Relaxed surfaces of PtTe (R-3m)

Miller indices refer to the conventional cell with roughly a = 4.0 Å, c = 20.0 Å. A slab's termination, or an adsorbate's site, needn't be the most stable one. Unless it was free, the lattice is the bulk crystal's, which may come from another functional.

A (0001) slab with C added as an adsorbate (1 C, 12 Pt and 12 Te atoms), relaxed in RPBE with the first 15 atoms held:
25
Lattice="0 6.8727 0 -5.9519 3.4363 0 0 0 25.0449" pbc="T T F"
Te 0 0 5.646
Te -1.984 3.436 5.646
Te -3.968 6.873 5.646
Pt -3.968 2.291 6.923
Pt 0 2.291 6.923
Pt -1.984 5.727 6.923
Pt -1.984 1.145 8.458
Pt -3.968 4.582 8.458
Pt 0 4.582 8.458
Te 0 0 9.755
Te -1.984 3.436 9.755
Te -3.968 6.873 9.755
Te -3.968 2.291 12.79
Te 0 2.291 12.79
Te -1.984 5.727 12.79
Pt -2.033 1.18 14.086
Pt 0 4.535 14.1
Pt -3.918 4.617 14.086
Pt 0 0.022 15.327
Pt -2.004 3.434 15.701
Pt -3.948 6.87 15.701
Te 0 2.241 17.064
Te -1.993 5.676 17.189
Te -3.959 9.113 17.189
C 0 6.737 17.287

A (0001) slab with C added as an adsorbate (1 C, 12 Pt and 12 Te atoms), relaxed in RPBE with the first 15 atoms held:
25
Lattice="0 6.8727 0 -5.9519 3.4363 0 0 0 25.0449" pbc="T T F"
Te 0 0 5.646
Te -1.984 3.436 5.646
Te -3.968 6.873 5.646
Pt -3.968 2.291 6.923
Pt 0 2.291 6.923
Pt -1.984 5.727 6.923
Pt -1.984 1.145 8.458
Pt -3.968 4.582 8.458
Pt 0 4.582 8.458
Te 0 0 9.755
Te -1.984 3.436 9.755
Te -3.968 6.873 9.755
Te -3.968 2.291 12.79
Te 0 2.291 12.79
Te -1.984 5.727 12.79
Pt -1.984 1.145 13.941
Pt -3.968 4.582 14.225
Pt 0 4.582 14.225
Pt -0.184 0.106 15.832
Pt -1.984 3.224 15.832
Pt -3.784 6.979 15.832
C -1.984 1.145 15.863
Te -4.222 2.437 17.208
Te -1.984 5.434 17.208
Te -5.698 5.874 17.208

A (0001) slab with O added as an adsorbate (1 O, 12 Pt and 12 Te atoms), relaxed in RPBE with the first 15 atoms held:
25
Lattice="0 6.8727 0 -5.9519 3.4363 0 0 0 25.0449" pbc="T T F"
Te 0 0 5.646
Te -1.984 3.436 5.646
Te -3.968 6.873 5.646
Pt -3.968 2.291 6.923
Pt 0 2.291 6.923
Pt -1.984 5.727 6.923
Pt -1.984 1.145 8.458
Pt -3.968 4.582 8.458
Pt 0 4.582 8.458
Te 0 0 9.755
Te -1.984 3.436 9.755
Te -3.968 6.873 9.755
Te -3.968 2.291 12.79
Te 0 2.291 12.79
Te -1.984 5.727 12.79
Pt -3.959 4.586 14.072
Pt -0.008 4.587 14.071
Pt -1.984 8.008 14.072
Pt -1.984 3.389 15.626
Pt -5.911 3.46 15.626
Pt -4.009 6.897 15.625
Te -1.985 5.728 16.769
Te -3.967 2.291 16.949
Te 0 2.29 16.949
O -1.991 5.731 18.609

A (0001) slab with O added as an adsorbate (1 O, 12 Pt and 12 Te atoms), relaxed in RPBE with the first 15 atoms held:
25
Lattice="0 6.8727 0 -5.9519 3.4363 0 0 0 25.0449" pbc="T T F"
Te 0 0 5.646
Te -1.984 3.436 5.646
Te -3.968 6.873 5.646
Pt -3.968 2.291 6.923
Pt 0 2.291 6.923
Pt -1.984 5.727 6.923
Pt -1.984 1.145 8.458
Pt -3.968 4.582 8.458
Pt 0 4.582 8.458
Te 0 0 9.755
Te -1.984 3.436 9.755
Te -3.968 6.873 9.755
Te -3.968 2.291 12.79
Te 0 2.291 12.79
Te -1.984 5.727 12.79
Pt -1.974 1.14 14.036
Pt -0.005 4.531 14.102
Pt -3.926 4.611 14.102
Pt -5.918 3.417 15.471
Pt -1.991 3.392 15.642
Pt -3.934 6.901 15.642
Te -4.03 2.327 16.908
Te -0.211 2.121 17.024
Te -1.942 5.995 17.024
O -1.361 0.786 18.141

A (0001) slab with CO added as an adsorbate (1 C, 1 O, 12 Pt and 12 Te atoms), relaxed in RPBE with the first 15 atoms held:
26
Lattice="0 6.8727 0 -5.9519 3.4363 0 0 0 25.0449" pbc="T T F"
Te 0 0 5.646
Te -1.984 3.436 5.646
Te -3.968 6.873 5.646
Pt -3.968 2.291 6.923
Pt 0 2.291 6.923
Pt -1.984 5.727 6.923
Pt -1.984 1.145 8.458
Pt -3.968 4.582 8.458
Pt 0 4.582 8.458
Te 0 0 9.755
Te -1.984 3.436 9.755
Te -3.968 6.873 9.755
Te -3.968 2.291 12.79
Te 0 2.291 12.79
Te -1.984 5.727 12.79
Pt -1.984 1.146 14.081
Pt -3.968 4.582 14.081
Pt 0 4.582 14.081
Pt 0 0 15.621
Pt -1.985 3.437 15.621
Pt -3.967 6.873 15.621
Te -3.968 2.291 16.902
Te 0 2.291 16.9
Te -1.984 5.727 16.902
C 0 2.268 21.517
O 0 3.219 22.144

A (0001) slab with OH added as an adsorbate (1 H, 1 O, 12 Pt and 12 Te atoms), relaxed in RPBE with the first 15 atoms held:
26
Lattice="0 6.8727 0 -5.9519 3.4363 0 0 0 25.0449" pbc="T T F"
Te 0 0 5.646
Te -1.984 3.436 5.646
Te -3.968 6.873 5.646
Pt -3.968 2.291 6.923
Pt 0 2.291 6.923
Pt -1.984 5.727 6.923
Pt -1.984 1.145 8.458
Pt -3.968 4.582 8.458
Pt 0 4.582 8.458
Te 0 0 9.755
Te -1.984 3.436 9.755
Te -3.968 6.873 9.755
Te -3.968 2.291 12.79
Te 0 2.291 12.79
Te -1.984 5.727 12.79
Pt -1.98 1.145 14.076
Pt -3.972 4.584 14.08
Pt -5.95 8.015 14.076
Pt -2.047 3.471 15.632
Pt -3.9 6.911 15.642
Pt -5.95 10.232 15.643
Te -0.008 2.298 16.647
Te -3.964 2.294 16.983
Te -1.983 5.721 16.98
O -0.189 2.421 18.689
H -5.36 5.428 19.086

A (0001) slab with OH added as an adsorbate (1 H, 1 O, 12 Pt and 12 Te atoms), relaxed in RPBE with the first 15 atoms held:
26
Lattice="0 6.8727 0 -5.9519 3.4363 0 0 0 25.0449" pbc="T T F"
Te 0 0 5.646
Te -1.984 3.436 5.646
Te -3.968 6.873 5.646
Pt -3.968 2.291 6.923
Pt 0 2.291 6.923
Pt -1.984 5.727 6.923
Pt -1.984 1.145 8.458
Pt -3.968 4.582 8.458
Pt 0 4.582 8.458
Te 0 0 9.755
Te -1.984 3.436 9.755
Te -3.968 6.873 9.755
Te -3.968 2.291 12.79
Te 0 2.291 12.79
Te -1.984 5.727 12.79
Pt 0 4.586 14.039
Pt -3.945 4.586 14.098
Pt -2.007 8.023 14.098
Pt -1.962 3.427 15.646
Pt -3.99 6.863 15.646
Pt 0 6.859 15.554
Te 0 2.228 16.91
Te -1.925 5.688 16.931
Te -4.027 9.124 16.931
O 0 5.117 18.374
H 0 5.744 19.121

A (0001) slab with H added as an adsorbate (1 H, 12 Pt and 12 Te atoms), relaxed in RPBE with the first 15 atoms held:
25
Lattice="0 6.8727 0 -5.9519 3.4363 0 0 0 25.0449" pbc="T T F"
Te 0 0 5.646
Te -1.984 3.436 5.646
Te -3.968 6.873 5.646
Pt -3.968 2.291 6.923
Pt 0 2.291 6.923
Pt -1.984 5.727 6.923
Pt -1.984 1.145 8.458
Pt -3.968 4.582 8.458
Pt 0 4.582 8.458
Te 0 0 9.755
Te -1.984 3.436 9.755
Te -3.968 6.873 9.755
Te -3.968 2.291 12.79
Te 0 2.291 12.79
Te -1.984 5.727 12.79
Pt -1.98 1.143 14.075
Pt -3.968 4.586 14.075
Pt -0.004 4.58 14.075
Pt -0.064 0.037 15.622
Pt -1.921 3.473 15.622
Pt -3.968 6.8 15.622
Te -3.968 2.291 16.695
Te 0 2.291 16.968
Te -1.984 5.727 16.968
H -3.971 2.293 18.423

A (0001) slab with H added as an adsorbate (1 H, 12 Pt and 12 Te atoms), relaxed in RPBE with the first 15 atoms held:
25
Lattice="0 6.8727 0 -5.9519 3.4363 0 0 0 25.0449" pbc="T T F"
Te 0 0 5.646
Te -1.984 3.436 5.646
Te -3.968 6.873 5.646
Pt -3.968 2.291 6.923
Pt 0 2.291 6.923
Pt -1.984 5.727 6.923
Pt -1.984 1.145 8.458
Pt -3.968 4.582 8.458
Pt 0 4.582 8.458
Te 0 0 9.755
Te -1.984 3.436 9.755
Te -3.968 6.873 9.755
Te -3.968 2.291 12.79
Te 0 2.291 12.79
Te -1.984 5.727 12.79
Pt -1.984 1.145 14.118
Pt -3.968 4.582 14.057
Pt 0 4.582 14.118
Pt -5.921 3.454 15.682
Pt -2.015 3.454 15.682
H -3.968 4.582 15.684
Pt -3.968 6.837 15.682
Te -0.081 2.338 17.01
Te -1.903 5.774 17.01
Te -3.968 9.069 17.01

A (0001) slab with C added as an adsorbate (1 C, 12 Pt and 12 Te atoms), relaxed in RPBE with the first 12 atoms held:
25
Lattice="0 6.8727 0 -5.9519 3.4363 0 0 0 25.0449" pbc="T T F"
Te 0 0 5.647
Te -1.984 3.436 5.647
Te -3.968 6.873 5.647
Pt -3.968 2.291 6.923
Pt 0 2.291 6.923
Pt -1.984 5.727 6.923
Pt -1.984 1.145 8.458
Pt -3.968 4.582 8.458
Pt 0 4.582 8.458
Te 0 0 9.756
Te -1.984 3.436 9.756
Te -3.968 6.873 9.756
Te -3.96 2.286 13.053
Te 0 2.3 13.053
Te -1.992 5.723 13.053
Pt -2.025 1.169 14.346
Pt 0 4.534 14.346
Pt -3.927 4.606 14.346
Pt 0 0 15.594
Pt -1.984 3.436 15.953
Pt -3.968 6.873 15.953
Te -3.956 2.284 17.406
Te 0 2.305 17.406
Te -1.996 5.72 17.406
C 0 0 17.556

A (0001) slab with C added as an adsorbate (1 C, 12 Pt and 12 Te atoms), relaxed in RPBE with the first 12 atoms held:
25
Lattice="0 6.8727 0 -5.9519 3.4363 0 0 0 25.0449" pbc="T T F"
Te 0 0 5.647
Te -1.984 3.436 5.647
Te -3.968 6.873 5.647
Pt -3.968 2.291 6.923
Pt 0 2.291 6.923
Pt -1.984 5.727 6.923
Pt -1.984 1.145 8.458
Pt -3.968 4.582 8.458
Pt 0 4.582 8.458
Te 0 0 9.756
Te -1.984 3.436 9.756
Te -3.968 6.873 9.756
Te -3.975 2.299 13.036
Te -5.947 5.724 13.008
Te -1.995 5.729 13.036
Pt -4.013 4.608 14.342
Pt -5.902 8.039 14.313
Pt -1.977 7.964 14.313
Pt -1.962 3.424 15.561
Pt -0.023 6.848 15.932
Pt -3.958 6.904 15.932
Te -0.054 2.322 17.251
Te -2.044 5.778 17.444
Te -4.042 9.19 17.444
C -2.16 3.538 17.512

A (0001) slab (12 Pt and 12 Te atoms), relaxed in RPBE with the first 12 atoms held:
24
Lattice="0 6.8727 0 -5.9519 3.4363 0 0 0 25.0449" pbc="T T F"
Te 0 0 5.647
Te -1.984 3.436 5.647
Te -3.968 6.873 5.647
Pt -3.968 2.291 6.923
Pt 0 2.291 6.923
Pt -1.984 5.727 6.923
Pt -1.984 1.145 8.458
Pt -3.968 4.582 8.458
Pt 0 4.582 8.458
Te 0 0 9.756
Te -1.984 3.436 9.756
Te -3.968 6.873 9.756
Te -5.946 5.724 12.921
Te -1.977 5.724 12.92
Te -3.962 9.159 12.92
Pt -1.978 1.142 14.208
Pt -3.961 4.578 14.207
Pt -5.946 8.015 14.208
Pt -5.946 3.433 15.75
Pt -3.962 6.869 15.75
Pt -1.978 3.433 15.75
Te -3.962 2.287 17.031
Te -5.946 5.724 17.032
Te -1.978 5.724 17.031

A (0001) slab with O added as an adsorbate (1 O, 12 Pt and 12 Te atoms), relaxed in RPBE with the first 12 atoms held:
25
Lattice="0 6.8727 0 -5.9519 3.4363 0 0 0 25.0449" pbc="T T F"
Te 0 0 5.647
Te -1.984 3.436 5.647
Te -3.968 6.873 5.647
Pt -3.968 2.291 6.923
Pt 0 2.291 6.923
Pt -1.984 5.727 6.923
Pt -1.984 1.145 8.458
Pt -3.968 4.582 8.458
Pt 0 4.582 8.458
Te 0 0 9.756
Te -1.984 3.436 9.756
Te -3.968 6.873 9.756
Te -3.968 2.291 12.991
Te 0 2.291 13.006
Te -1.984 5.727 12.991
Pt -1.979 1.148 14.273
Pt -3.973 4.585 14.273
Pt 0 4.576 14.273
Pt -2.024 3.459 15.826
Pt 0 6.827 15.826
Pt -3.928 6.896 15.826
Te 0 2.291 16.976
Te -3.968 2.291 17.149
Te -1.984 5.727 17.149
O 0 2.291 18.815

A (0001) slab with CO added as an adsorbate (1 C, 1 O, 12 Pt and 12 Te atoms), relaxed in RPBE with the first 12 atoms held:
26
Lattice="0 6.8727 0 -5.9519 3.4363 0 0 0 25.0449" pbc="T T F"
Te 0 0 5.647
Te -1.984 3.436 5.647
Te -3.968 6.873 5.647
Pt -3.968 2.291 6.923
Pt 0 2.291 6.923
Pt -1.984 5.727 6.923
Pt -1.984 1.145 8.458
Pt -3.968 4.582 8.458
Pt 0 4.582 8.458
Te 0 0 9.756
Te -1.984 3.436 9.756
Te -3.968 6.873 9.756
Te 0 2.287 12.899
Te -1.984 5.723 12.9
Te -3.968 9.159 12.9
Pt -3.968 4.577 14.189
Pt 0 4.577 14.189
Pt -1.983 8.014 14.189
Pt -1.984 3.432 15.731
Pt -3.968 6.868 15.731
Pt 0 6.868 15.732
Te 0 2.287 17.013
Te -1.984 5.723 17.013
Te -3.968 9.159 17.013
C 0 2.211 21.648
O 0 3.132 22.32

A (0001) slab with N added as an adsorbate (1 N, 12 Pt and 12 Te atoms), relaxed in RPBE with the first 15 atoms held:
25
Lattice="0 6.8727 0 -5.9519 3.4363 0 0 0 25.0449" pbc="T T F"
Te 0 0 5.646
Te -1.984 3.436 5.646
Te -3.968 6.873 5.646
Pt -3.968 2.291 6.923
Pt 0 2.291 6.923
Pt -1.984 5.727 6.923
Pt -1.984 1.145 8.458
Pt -3.968 4.582 8.458
Pt 0 4.582 8.458
Te 0 0 9.755
Te -1.984 3.436 9.755
Te -3.968 6.873 9.755
Te -3.968 2.291 12.79
Te 0 2.291 12.79
Te -1.984 5.727 12.79
Pt -1.971 1.138 14.065
Pt -3.96 4.564 14.08
Pt -5.933 8.02 14.08
Pt -5.91 3.412 15.629
Pt -1.962 3.45 15.595
Pt -3.969 6.846 15.595
Te -3.902 2.253 16.893
Te -0.109 2.35 17.045
Te -2.089 5.792 17.045
N -0.633 0.365 17.628

A (0001) slab with N added as an adsorbate (1 N, 12 Pt and 12 Te atoms), relaxed in RPBE with the first 15 atoms held:
25
Lattice="0 6.8727 0 -5.9519 3.4363 0 0 0 25.0449" pbc="T T F"
Te 0 0 5.646
Te -1.984 3.436 5.646
Te -3.968 6.873 5.646
Pt -3.968 2.291 6.923
Pt 0 2.291 6.923
Pt -1.984 5.727 6.923
Pt -1.984 1.145 8.458
Pt -3.968 4.582 8.458
Pt 0 4.582 8.458
Te 0 0 9.755
Te -1.984 3.436 9.755
Te -3.968 6.873 9.755
Te -3.968 2.291 12.79
Te 0 2.291 12.79
Te -1.984 5.727 12.79
Pt -3.973 4.573 14.084
Pt 0 4.598 14.068
Pt -1.979 8.009 14.084
Pt 0 0.032 15.627
Pt -1.944 3.455 15.592
Pt -4.008 6.891 15.592
Te -3.904 2.31 16.872
Te -2.048 5.747 16.872
Te 0 2.754 17.291
N 0 0.796 17.529

A (0001) slab with N added as an adsorbate (1 N, 12 Pt and 12 Te atoms), relaxed in RPBE with the first 15 atoms held:
25
Lattice="0 6.8727 0 -5.9519 3.4363 0 0 0 25.0449" pbc="T T F"
Te 0 0 5.646
Te -1.984 3.436 5.646
Te -3.968 6.873 5.646
Pt -3.968 2.291 6.923
Pt 0 2.291 6.923
Pt -1.984 5.727 6.923
Pt -1.984 1.145 8.458
Pt -3.968 4.582 8.458
Pt 0 4.582 8.458
Te 0 0 9.755
Te -1.984 3.436 9.755
Te -3.968 6.873 9.755
Te -3.968 2.291 12.79
Te 0 2.291 12.79
Te -1.984 5.727 12.79
Pt -1.974 1.151 14.075
Pt -3.978 4.588 14.075
Pt 0 4.57 14.075
Pt -2.006 3.449 15.616
Pt 0 6.847 15.615
Pt -3.945 6.886 15.616
Te -3.969 2.291 16.919
Te -1.983 5.728 16.919
Te 0 2.29 16.956
N 0 2.293 18.822

A (0001) slab with H added as an adsorbate (1 H, 12 Pt and 12 Te atoms), relaxed in RPBE with the first 12 atoms held:
25
Lattice="0 6.8727 0 -5.9519 3.4363 0 0 0 25.0449" pbc="T T F"
Te 0 0 5.647
Te -1.984 3.436 5.647
Te -3.968 6.873 5.647
Pt -3.968 2.291 6.923
Pt 0 2.291 6.923
Pt -1.984 5.727 6.923
Pt -1.984 1.145 8.458
Pt -3.968 4.582 8.458
Pt 0 4.582 8.458
Te 0 0 9.756
Te -1.984 3.436 9.756
Te -3.968 6.873 9.756
Te -3.968 2.291 13.122
Te 0 2.291 13.074
Te -1.984 5.727 13.122
Pt -1.978 1.149 14.386
Pt -3.974 4.585 14.386
Pt 0 4.575 14.386
Pt -2.053 3.476 15.935
Pt 0 6.793 15.935
Pt -3.899 6.912 15.935
Te 0 2.291 17
Te -3.968 2.291 17.29
Te -1.984 5.727 17.29
H 0 2.291 18.725

A (0001) slab with H added as an adsorbate (1 H, 12 Pt and 12 Te atoms), relaxed in RPBE with the first 12 atoms held:
25
Lattice="0 6.8727 0 -5.9519 3.4363 0 0 0 25.0449" pbc="T T F"
Te 0 0 5.647
Te -1.984 3.436 5.647
Te -3.968 6.873 5.647
Pt -3.968 2.291 6.923
Pt 0 2.291 6.923
Pt -1.984 5.727 6.923
Pt -1.984 1.145 8.458
Pt -3.968 4.582 8.458
Pt 0 4.582 8.458
Te 0 0 9.756
Te -1.984 3.436 9.756
Te -3.968 6.873 9.756
Te -0.007 2.337 12.98
Te -2.036 5.697 12.976
Te -3.932 9.134 12.98
Pt -4.03 4.546 14.284
Pt -0.009 4.643 14.282
Pt -1.936 7.979 14.282
Pt -1.993 3.432 15.731
Pt -3.976 6.867 15.731
Pt -0.008 6.868 15.98
Te -0.009 2.445 17.113
Te -2.122 5.647 17.11
Te -3.839 9.078 17.113
H -5.939 3.444 17.558

A (0001) slab with H added as an adsorbate (1 H, 12 Pt and 12 Te atoms), relaxed in RPBE with the first 12 atoms held:
25
Lattice="0 6.8727 0 -5.9519 3.4363 0 0 0 25.0449" pbc="T T F"
Te 0 0 5.647
Te -1.984 3.436 5.647
Te -3.968 6.873 5.647
Pt -3.968 2.291 6.923
Pt 0 2.291 6.923
Pt -1.984 5.727 6.923
Pt -1.984 1.145 8.458
Pt -3.968 4.582 8.458
Pt 0 4.582 8.458
Te 0 0 9.756
Te -1.984 3.436 9.756
Te -3.968 6.873 9.756
Te -0.057 2.324 13.025
Te -1.927 5.76 13.025
Te -3.968 9.098 13.025
Pt -3.968 4.582 14.222
Pt -1.984 1.145 14.38
Pt 0 4.582 14.38
Pt -5.905 3.463 15.911
Pt -2.031 3.463 15.911
H -3.968 4.582 15.854
Pt -3.968 6.818 15.911
Te -0.09 2.343 17.238
Te -1.894 5.779 17.238
Te -3.968 9.06 17.238

A (0001) slab with S added as an adsorbate (12 Pt, 1 S and 12 Te atoms), relaxed in RPBE with the first 12 atoms held:
25
Lattice="0 6.8727 0 -5.9519 3.4363 0 0 0 25.0449" pbc="T T F"
Te 0 0 5.647
Te -1.984 3.436 5.647
Te -3.968 6.873 5.647
Pt -3.968 2.291 6.923
Pt 0 2.291 6.923
Pt -1.984 5.727 6.923
Pt -1.984 1.145 8.458
Pt -3.968 4.582 8.458
Pt 0 4.582 8.458
Te 0 0 9.756
Te -1.984 3.436 9.756
Te -3.968 6.873 9.756
Te -3.968 2.291 12.991
Te 0 2.291 13.032
Te -1.984 5.727 12.991
Pt -3.962 4.579 14.281
Pt 0 4.588 14.281
Pt -1.989 8.015 14.281
Pt -2.012 3.453 15.827
Pt 0 6.84 15.827
Pt -3.94 6.889 15.827
Te 0 2.291 17.049
Te -3.968 2.291 17.134
Te -1.984 5.727 17.134
S 0 2.291 19.332

A (0001) slab with S added as an adsorbate (12 Pt, 1 S and 12 Te atoms), relaxed in RPBE with the first 12 atoms held:
25
Lattice="0 6.8727 0 -5.9519 3.4363 0 0 0 25.0449" pbc="T T F"
Te 0 0 5.647
Te -1.984 3.436 5.647
Te -3.968 6.873 5.647
Pt -3.968 2.291 6.923
Pt 0 2.291 6.923
Pt -1.984 5.727 6.923
Pt -1.984 1.145 8.458
Pt -3.968 4.582 8.458
Pt 0 4.582 8.458
Te 0 0 9.756
Te -1.984 3.436 9.756
Te -3.968 6.873 9.756
Te -5.923 5.744 12.977
Te -2.033 5.716 13.053
Te -4.002 9.126 13.053
Pt -1.971 1.153 14.259
Pt -4.007 4.524 14.336
Pt -0.069 4.577 14.336
Pt -3.986 6.862 15.726
Pt -1.995 3.384 15.885
Pt -0.051 6.889 15.885
Te -5.907 5.753 17.127
Te -2.032 5.852 17.206
Te -3.883 9.06 17.206
S -2.796 7.549 18.982

A (0001) slab with OH added as an adsorbate (1 H, 1 O, 12 Pt and 12 Te atoms), relaxed in RPBE with the first 12 atoms held:
26
Lattice="0 6.8727 0 -5.9519 3.4363 0 0 0 25.0449" pbc="T T F"
Te 0 0 5.647
Te -1.984 3.436 5.647
Te -3.968 6.873 5.647
Pt -3.968 2.291 6.923
Pt 0 2.291 6.923
Pt -1.984 5.727 6.923
Pt -1.984 1.145 8.458
Pt -3.968 4.582 8.458
Pt 0 4.582 8.458
Te 0 0 9.756
Te -1.984 3.436 9.756
Te -3.968 6.873 9.756
Te 0 2.335 12.881
Te -3.966 2.409 12.91
Te -1.986 5.846 12.91
Pt 0 4.656 14.115
Pt -2.014 1.255 14.219
Pt -3.938 4.692 14.219
Pt 0 0.063 15.647
Pt -1.957 3.529 15.762
Pt -3.995 6.965 15.762
Te 0 2.307 17.011
Te -4.027 2.353 17.046
Te -1.924 5.789 17.046
O 0 5.227 18.486
H 0 5.855 19.232

A (0001) slab with O2H added as an adsorbate (1 H, 2 O, 12 Pt and 12 Te atoms), relaxed in RPBE with the first 12 atoms held:
27
Lattice="0 6.8727 0 -5.9519 3.4363 0 0 0 25.0449" pbc="T T F"
Te 0 0 5.647
Te -1.984 3.436 5.647
Te -3.968 6.873 5.647
Pt -3.968 2.291 6.923
Pt 0 2.291 6.923
Pt -1.984 5.727 6.923
Pt -1.984 1.145 8.458
Pt -3.968 4.582 8.458
Pt 0 4.582 8.458
Te 0 0 9.756
Te -1.984 3.436 9.756
Te -3.968 6.873 9.756
Te -3.963 2.288 13.148
Te -5.948 5.727 13.146
Te -1.986 5.728 13.057
Pt -3.944 4.591 14.402
Pt -0.023 4.596 14.397
Pt -1.977 7.991 14.404
Pt -1.977 3.34 15.97
Pt -5.863 3.481 15.976
Pt -4.053 6.922 15.962
Te -1.995 5.734 16.92
Te -3.96 2.289 17.329
Te -5.949 5.727 17.33
O -2.282 5.859 19.032
O -1.218 5.169 19.759
H -0.681 5.929 20.062
